Relaxed crystal structures

Sc4MgIn3 (Pmma), relaxed in r2SCAN:
{"group": "Pmma", "cell": {"a": 10.328, "b": 6.468, "c": 5.355}, "sites": [["Sc", "4g", 0, 0.2512, 0], ["Sc", "4k", 0.25, 0.2521, 0.3773], ["Mg", "2c", 0, 0, 0.5], ["In", "2d", 0, 0.5, 0.5], ["In", "2e", 0.25, 0, 0.8689], ["In", "2f", 0.25, 0.5, 0.8742]]}

Sc4MgIn3 (I4/mmm), relaxed in r2SCAN:
{"group": "I4/mmm", "cell": {"a": 6.445, "c": 8.62}, "sites": [["Sc", "8f", 0.25, 0.25, 0.25], ["Mg", "2a", 0, 0, 0], ["In", "2b", 0, 0, 0.5], ["In", "4c", 0, 0.5, 0]]}

Sc4MgIn3 (I4/mmm), no spin, relaxed in r2SCAN:
{"group": "I4/mmm", "cell": {"a": 6.496, "c": 8.484}, "sites": [["Sc", "8f", 0.25, 0.25, 0.25], ["Mg", "2a", 0, 0, 0], ["In", "2b", 0, 0, 0.5], ["In", "4c", 0, 0.5, 0]]}

Sc4Mg3Cu (P4/mmm), relaxed in r2SCAN:
{"group": "P4/mmm", "cell": {"a": 3.255, "c": 16.517}, "sites": [["Sc", "2g", 0, 0, 0.1351], ["Sc", "2g", 0, 0, 0.4056], ["Mg", "1c", 0.5, 0.5, 0], ["Mg", "2h", 0.5, 0.5, 0.2682], ["Cu", "1d", 0.5, 0.5, 0.5]]}

Sc5MgIn2 (Amm2), relaxed in r2SCAN:
{"group": "Amm2", "cell": {"a": 5.188, "b": 6.531, "c": 10.815}, "sites": [["Sc", "2a", 0, 0, 0], ["Sc", "4d", 0, 0.2425, 0.2497], ["Sc", "4e", 0.5, 0.2475, 0.4332], ["Mg", "2b", 0.5, 0, 0.6878], ["In", "2a", 0, 0, 0.5018], ["In", "2b", 0.5, 0, 0.1755]]}

Sc5MgIn2 (P4/mmm), relaxed in r2SCAN:
{"group": "P4/mmm", "cell": {"a": 4.577, "c": 8.747}, "sites": [["Sc", "4i", 0, 0.5, 0.2446], ["Sc", "1d", 0.5, 0.5, 0.5], ["Mg", "1a", 0, 0, 0], ["In", "1b", 0, 0, 0.5], ["In", "1c", 0.5, 0.5, 0]]}

Sc4MgZn5 (P4/mmm), relaxed in r2SCAN:
{"group": "P4/mmm", "cell": {"a": 3.317, "c": 16.589}, "sites": [["Mg", "1a", 0, 0, 0], ["Sc", "2g", 0, 0, 0.199], ["Sc", "2g", 0, 0, 0.3993], ["Zn", "2h", 0.5, 0.5, 0.0992], ["Zn", "2h", 0.5, 0.5, 0.3002], ["Zn", "1d", 0.5, 0.5, 0.5]]}
